Computed properties of Sr2SiTeSe3 (P21/m)

Sr2SiTeSe3 was built from Ba2SiSSe3 (P21/m; itself a constructed crystal) by replacing S by Te, then replacing Ba by Sr.

How was it computed?
Structure relaxed by r2SCAN in the program VASP. Also run on that structure: the hybrid HSE06 (VASP). Relaxed separately: PBEsol (VASP).

Computing times, on virtual CPUs of a shared Intel Xeon server
Method | k-points | One run
r2SCAN (VASP) | 4×4×3 | not given
r2SCAN (GPAW) | 4×4×3 | 8 min on 8 CPUs
PBEsol (VASP) | 4×4×3 | not given
HSE06 (VASP) | 2×2×2 | not given
One run is the wall time to compute the 14-atom cell from scratch, at fixed geometry with those k-points, plus any analysis of its bands, orbitals and charges, which differs between methods.

Spin-orbit coupling is left out of the properties listed below, though the crystal holds Te.

What does the calculation predict?
Band gap (eV): r2SCAN gives 2.00, HSE06 gives 2.41, PBEsol gives 1.42
Formation energy (eV/atom): r2SCAN gives −1.505, PBEsol gives −1.291
Volume per atom (Å³): r2SCAN gives 29.61, PBEsol gives 28.34
Harmonic-mean electron mass (m_e): r2SCAN gives 0.573, PBEsol gives 0.496
Harmonic-mean hole mass (m_e): r2SCAN gives 0.60, PBEsol gives 0.47

In r2SCAN the gap is indirect; the valence edge is mainly Te p and Se p.

What is known of its stability?
At 0 K, the machine-learned potential PET-MAD-S 1.6 finds it unstable against strain.

Where are the atoms?
{"space_group": "P21/m (No. 11)", "abc_angstrom": [7.042, 7.054, 8.722], "angles": [90, 106.93, 90], "sites": [["Si", "2e", 0.2764, 0.75, 0.2115], ["Te", "2e", 0.8824, 0.25, 0.0854], ["Se", "2e", 0.0755, 0.75, 0.3717], ["Se", "4f", 0.488, 0.0006, 0.2633], ["Sr", "2e", 0.2482, 0.25, 0.4436], ["Sr", "2e", 0.2869, 0.25, 0.9478]]}

Sr has 5 Se at 3.15 to 3.28 and 1 Te at 3.40 to 3.42 Å; Si has 3 Se at 2.26 to 2.27 and 1 Te at 2.50 Å.